Relaxed surfaces of Y12Cu5Sb (Immm)

Miller indices refer to the conventional cell with roughly a = 9.4 Å, b = 9.7 Å, c = 10.2 Å. A slab's termination, or an adsorbate's site, needn't be the most stable one. Unless it was free, the lattice is the bulk crystal's, which may come from another functional.

A (100) slab (15 Cu, 3 Sb and 36 Y atoms), relaxed in r2SCAN:
54
Lattice="9.7001 0 0 0 10.2066 0 0 0 28.8577" pbc="T T F"
Y 0 3.225 7.894
Y 0 6.982 7.894
Y 1.969 0 8.024
Y 7.731 0 8.024
Cu 0 1.213 9.634
Y 3.025 3.031 9.615
Y 6.675 3.031 9.615
Y 3.025 7.176 9.615
Y 6.675 7.176 9.615
Cu 0 8.994 9.634
Cu 1.253 5.103 9.699
Cu 8.447 5.103 9.699
Sb 4.85 0 9.791
Cu 4.85 5.103 10.456
Y 0 3.233 11.493
Y 0 6.973 11.493
Y 1.773 0 11.674
Y 7.927 0 11.674
Y 4.85 1.882 12.526
Y 3.01 5.103 12.517
Y 6.69 5.103 12.517
Y 4.85 8.325 12.526
Cu 0 0 14.429
Cu 3.581 0 14.429
Cu 6.119 0 14.429
Y 1.879 2.151 14.429
Y 7.821 2.151 14.429
Cu 4.85 3.862 14.429
Sb 0 5.103 14.429
Cu 4.85 6.344 14.429
Y 1.879 8.055 14.429
Y 7.821 8.055 14.429
Y 4.85 1.882 16.332
Y 3.01 5.103 16.34
Y 6.69 5.103 16.34
Y 4.85 8.325 16.332
Y 1.773 0 17.183
Y 7.927 0 17.183
Y 0 3.233 17.364
Y 0 6.973 17.364
Cu 4.85 5.103 18.401
Sb 4.85 0 19.067
Cu 0 1.213 19.223
Y 3.025 3.031 19.243
Y 6.675 3.031 19.243
Cu 1.253 5.103 19.159
Cu 8.447 5.103 19.159
Y 3.025 7.176 19.243
Y 6.675 7.176 19.243
Cu 0 8.994 19.223
Y 1.969 0 20.834
Y 7.731 0 20.834
Y 0 3.225 20.964
Y 0 6.982 20.964

A (110) slab (10 Cu, 2 Sb and 24 Y atoms), relaxed in r2SCAN with the first 14 atoms held:
36
Lattice="8.4767 0 0 -2.3319 8.1496 0 0 0 28.8318" pbc="T T F"
Cu -0.632 6.868 11.988
Y 0.057 4.045 12.336
Y 2.272 6.982 12.336
Y 2.136 1.222 13.117
Y 5.557 5.76 13.117
Y 5.713 2.084 13.714
Cu 8.185 0.22 14.416
Sb 2.781 4.294 14.416
Y -0.15 6.505 15.118
Y 0.005 2.829 15.715
Y 3.426 7.367 15.715
Y 3.29 1.607 16.496
Y 5.505 4.544 16.496
Cu 6.194 1.721 16.844
Sb 8.114 0.273 8.186
Y 5.612 2.16 8.534
Y 0.6 3.235 8.982
Y 3.2 6.683 8.982
Y 2.52 0.342 9.651
Y 6.509 5.633 9.651
Cu 0.919 5.699 10.195
Cu 4.785 1.206 11.011
Cu 6.302 3.217 11.011
Y 3.479 3.768 10.969
Y 7.698 0.587 11.325
Y -2.167 8.025 17.587
Y 2.043 4.851 17.781
Cu -0.775 5.421 17.827
Cu 0.72 7.403 17.827
Cu 4.826 2.753 18.637
Y -0.816 3.024 19.215
Y 3.013 8.103 19.215
Y 2.532 2.031 19.846
Y 4.889 5.157 19.846
Y -0.255 6.584 20.328
Cu 1.977 4.901 20.395

A (101) slab (10 Cu, 2 Sb and 24 Y atoms), relaxed in r2SCAN with the first 13 atoms held:
36
Lattice="8.4767 0 0 2.9267 7.9554 0 0 0 28.3392" pbc="T T F"
Y 4.962 1.191 12.652
Y 2.831 4.246 12.652
Y 7.731 3.285 13.071
Y 5.752 6.122 13.071
Y 10.866 7.58 13.7
Cu 8.618 6.012 13.758
Sb 2.186 1.525 14.581
Cu 7.158 4.994 15.404
Y 4.91 3.425 15.463
Y 10.024 4.884 16.092
Y 8.045 7.721 16.092
Y 7.887 1.859 16.511
Y 4.468 6.76 16.511
Sb 8.43 5.881 8.012
Y 10.937 7.63 8.53
Cu 1.884 1.315 8.594
Y 4.76 1.12 9.26
Y 2.695 4.081 9.26
Y 7.688 3.16 9.456
Y 5.62 6.124 9.456
Cu 7.228 0.844 11.041
Cu 5.218 3.64 10.963
Cu 3.288 6.492 11.041
Y 8.823 6.155 11.092
Y 1.656 1.155 11.194
Y 2.697 1.882 17.981
Cu 5.601 2.188 18.104
Cu 3.987 4.501 18.104
Y 6.946 4.846 18.115
Cu 10.422 7.271 18.097
Y 10.131 4.814 19.658
Y 8.016 7.845 19.658
Y 8.04 1.779 19.836
Y 4.445 6.931 19.836
Cu 2.453 1.711 20.598
Y 4.822 3.364 20.576

A (011) slab (20 Cu, 4 Sb and 48 Y atoms), relaxed in r2SCAN:
72
Lattice="8.4767 0 0 -2.0406 15.6842 0 0 0 29.3625" pbc="T T F"
Sb 3.15 2.088 8.134
Y 5.774 3.847 8.246
Y 0.538 11.736 8.371
Y 5.733 0.397 8.922
Y 2.537 5.128 8.872
Cu -0.449 5.344 8.908
Y 0.463 8.169 8.933
Y 5.715 13.031 8.943
Cu 2.764 13.223 8.901
Y 0.265 2.517 9.764
Y 0.402 14.95 9.779
Y 5.666 6.886 9.918
Y 3.321 10.415 9.874
Cu 2.711 7.492 10.346
Cu 5.966 15.347 10.355
Cu 6.451 4.024 10.979
Y 6.954 10.346 10.998
Y 3.806 2.558 11.145
Cu 0.996 12.076 11.097
Y 0.177 5.758 11.413
Y 3.364 13.637 11.412
Cu 1.128 0.724 11.946
Cu 4.313 8.578 11.88
Y 6.756 1.193 12.394
Y 3.617 5.78 12.424
Y 1.412 9.073 12.382
Y -1.554 13.561 12.38
Y 1.188 3.053 13.425
Y 6.495 7.831 13.417
Y 4.449 10.888 13.408
Y 1.268 15.628 13.435
Cu -1.133 10.602 13.73
Cu 4.099 2.768 13.818
Y 6.36 4.302 13.969
Y 1.155 12.109 14.033
Sb 0.717 6.186 14.679
Sb 3.982 14.018 14.683
Y 3.544 8.094 15.33
Y 0.379 0.217 15.393
Cu 2.64 1.751 15.545
Cu 5.832 9.601 15.633
Y 5.551 1.467 15.938
Y 3.431 4.576 15.928
Y 6.68 12.373 15.945
Y 0.25 9.316 15.954
Y 1.083 14.424 16.939
Y -0.017 3.326 16.968
Y 6.253 6.643 16.983
Y 3.287 11.13 16.98
Cu 5.611 3.795 17.416
Cu 0.386 11.626 17.483
Y 4.522 14.446 17.949
Y 1.335 6.567 17.951
Y 2.933 1.961 18.218
Cu 3.704 8.127 18.265
Cu 0.289 0.495 18.383
Y 6.222 9.857 18.365
Cu 7.21 4.857 19.007
Cu 1.988 12.712 19.017
Y -0.967 13.318 19.444
Y 1.378 9.789 19.489
Y 6.475 2.002 19.598
Y 4.297 5.253 19.583
Y 1.007 4.123 20.441
Y 7.461 7.173 20.419
Y 4.236 12.035 20.43
Cu 1.935 6.981 20.461
Cu 5.148 14.86 20.454
Y 2.162 15.076 20.491
Y 4.161 8.467 20.992
Y 0.965 0.672 21.116
Sb 3.589 2.432 21.228
